Relaxed structures: Pm-3m CsAu(110) on Pm-3m BaSnO3(110)

3 cells of CsAu(110) on 3 of BaSnO3(110), with [1-11] along [1-11]; the film is strained by −2.1% and −2.1% in the plane and +1.3% along its normal. The learned potential PET-MAD placed the film on the substrate, for up to three pairs of terminations. DFT then relaxed up to 6 Å on each side of the interface, with the rest of the substrate held and the rest of the film rigid, and the same atoms of each slab alone.

The interface (24 Au, 21 Ba, 24 Cs, 63 O and 21 Sn atoms), relaxed in r2SCAN+rVV10:
153
Lattice="4.1233 5.8312 0 -8.2465 5.8312 0 0 0 57.6" pbc="T T F"
O -6.184 4.471 6.998
O -2.061 4.47 6.998
O 2.063 4.471 6.998
Ba -4.122 5.684 8.006
Ba 0.001 5.684 8.006
Ba -4.122 11.515 8.006
O 0.001 2.621 8.15
O -4.122 8.452 8.15
O 0.001 8.452 8.15
Sn -2.06 2.974 8.247
Sn 2.063 2.974 8.247
Sn -2.06 8.805 8.247
O -6.185 7.136 9.445
O -2.061 7.136 9.445
O 2.062 7.136 9.445
O -2.065 4.23 9.818
O 2.058 4.23 9.818
O -2.065 10.061 9.818
O -0.001 0.017 11.077
Ba -0.002 2.889 11.127
Sn -6.185 5.826 11.081
O -4.124 5.848 11.077
Sn -2.062 5.826 11.081
O -0.001 5.848 11.077
Sn 2.061 5.826 11.081
Ba -4.126 8.72 11.127
Ba -0.003 8.72 11.127
O -2.062 1.458 12.55
O -6.185 4.373 12.55
O -2.062 4.373 12.55
O 2.062 4.373 12.55
O -6.185 7.289 12.55
O -2.062 7.289 12.55
Ba 0 0 14.008
O -4.123 2.916 14.008
Sn -2.062 2.916 14.008
O 0 2.916 14.008
Sn 2.062 2.916 14.008
Ba -4.123 5.831 14.008
Ba 0 5.831 14.008
O -4.123 8.747 14.008
Sn -2.062 8.747 14.008
O -2.062 1.458 15.465
O -6.185 4.373 15.465
O -2.062 4.373 15.465
O 2.062 4.373 15.465
O -6.185 7.289 15.465
O -2.062 7.289 15.465
O 0 0 16.923
Ba -4.123 2.916 16.923
Ba 0 2.916 16.923
Sn -6.185 5.831 16.923
O -4.123 5.831 16.923
Sn -2.062 5.831 16.923
O 0 5.831 16.923
Sn 2.062 5.831 16.923
Ba -4.123 8.747 16.923
O -2.062 1.458 18.381
O -6.185 4.373 18.381
O -2.062 4.373 18.381
O 2.062 4.373 18.381
O -6.185 7.289 18.381
O -2.062 7.289 18.381
Ba 0 0 19.839
O -4.123 2.916 19.839
Sn -2.062 2.916 19.839
O 0 2.916 19.839
Sn 2.062 2.916 19.839
Ba -4.123 5.831 19.839
Ba 0 5.831 19.839
O -4.123 8.747 19.839
Sn -2.062 8.747 19.839
O -2.062 1.458 21.297
O -6.185 4.373 21.297
O -2.062 4.373 21.297
O 2.062 4.373 21.297
O -6.185 7.289 21.297
O -2.062 7.289 21.297
Sn -6.187 5.824 22.749
Sn 2.064 5.847 22.734
Ba -4.092 8.727 22.734
O 0.008 0.034 22.75
Ba -0.039 2.908 22.757
O -4.126 5.832 22.77
Sn -2.057 5.818 22.77
O -0.001 5.821 22.766
Ba 0.009 8.727 22.798
O 2.124 4.351 24.114
O -2.123 10.139 24.124
O -2.054 4.299 24.159
O 2.041 7.244 24.245
O -6.157 7.202 24.331
O -2.053 7.234 24.313
O 0.06 2.771 25.588
Sn 2.075 2.997 25.584
Ba -4.08 5.74 25.601
Ba 0 5.787 25.625
O -0.042 8.711 25.639
Ba -4.137 11.631 25.613
O -4.136 8.561 25.709
Sn -2.077 8.829 25.73
Sn -2.053 2.909 25.795
O -2.026 4.564 26.949
O -6.222 4.598 26.954
O 2.082 4.293 27.052
Au -2.046 7.092 27.943
Au -1.906 1.353 27.964
Cs -4.113 3.873 28.879
Cs -4.062 9.658 28.927
Cs 0.038 4.234 29.06
Au -0.851 1.041 30.368
Cs -4.181 6.474 32.45
Au -2.197 9.466 32.369
Au -0.891 5.278 32.544
Au 0.641 1.493 32.593
Cs -2.987 2.403 32.604
Cs 2.578 4.434 32.679
Cs -0.129 3.449 35.541
Au -3.565 4.42 35.541
Cs -7.001 5.392 35.541
Au 1.933 6.364 35.541
Cs -1.503 7.336 35.541
Au -4.939 8.308 35.541
Au 0.558 1.505 38.555
Cs -2.878 2.477 38.555
Cs 2.62 4.42 38.555
Au -0.816 5.392 38.555
Cs -4.252 6.364 38.555
Au -2.191 9.28 38.555
Cs -0.129 3.449 41.569
Au -3.565 4.42 41.569
Cs -7.001 5.392 41.569
Au 1.933 6.364 41.569
Cs -1.503 7.336 41.569
Au -4.939 8.308 41.569
Au 0.558 1.505 44.583
Cs -2.878 2.477 44.583
Cs 2.62 4.42 44.583
Au -0.816 5.392 44.583
Cs -4.252 6.364 44.583
Au -2.191 9.28 44.583
Cs -0.128 3.45 47.545
Cs -7.001 5.394 47.545
Cs -1.503 7.337 47.545
Au -3.558 4.425 47.629
Au 1.939 6.369 47.629
Au -4.933 8.312 47.629
Au 0.551 1.504 50.446
Au -0.823 5.391 50.446
Au -2.198 9.279 50.446
Cs -2.879 2.472 50.645
Cs 2.618 4.416 50.645
Cs -4.254 6.36 50.645

The strained slab of Pm-3m CsAu(110) alone (24 Au and 24 Cs atoms), relaxed in r2SCAN+rVV10:
48
Lattice="4.1233 5.8312 0 -8.2465 5.8312 0 0 0 34.56" pbc="T T F"
Cs -0.053 3.436 6.704
Cs -6.919 5.387 6.719
Cs -1.431 7.313 6.689
Au -3.49 4.401 6.906
Au 2.002 6.359 6.918
Au -4.865 8.301 6.915
Au 0.621 1.508 9.721
Au -0.753 5.382 9.715
Au -2.135 9.244 9.712
Cs -2.817 2.467 9.81
Cs 2.69 4.418 9.815
Cs -4.197 6.335 9.811
Cs -0.059 3.441 12.766
Au -3.495 4.413 12.766
Cs -6.931 5.385 12.766
Au 2.002 6.356 12.766
Cs -1.434 7.328 12.766
Au -4.87 8.3 12.766
Au 0.628 1.497 15.78
Cs -2.808 2.469 15.78
Cs 2.69 4.413 15.78
Au -0.747 5.384 15.78
Cs -4.183 6.356 15.78
Au -2.121 9.272 15.78
Cs -0.059 3.441 18.794
Au -3.495 4.413 18.794
Cs -6.931 5.385 18.794
Au 2.002 6.356 18.794
Cs -1.434 7.328 18.794
Au -4.87 8.3 18.794
Au 0.628 1.497 21.808
Cs -2.808 2.469 21.808
Cs 2.69 4.413 21.808
Au -0.747 5.384 21.808
Cs -4.183 6.356 21.808
Au -2.121 9.272 21.808
Cs -0.059 3.442 24.77
Cs -6.931 5.386 24.77
Cs -1.433 7.33 24.77
Au -3.489 4.417 24.854
Au 2.009 6.361 24.854
Au -4.863 8.305 24.854
Au 0.621 1.496 27.671
Au -0.754 5.384 27.671
Au -2.128 9.271 27.671
Cs -2.809 2.465 27.871
Cs 2.688 4.408 27.871
Cs -4.184 6.352 27.871
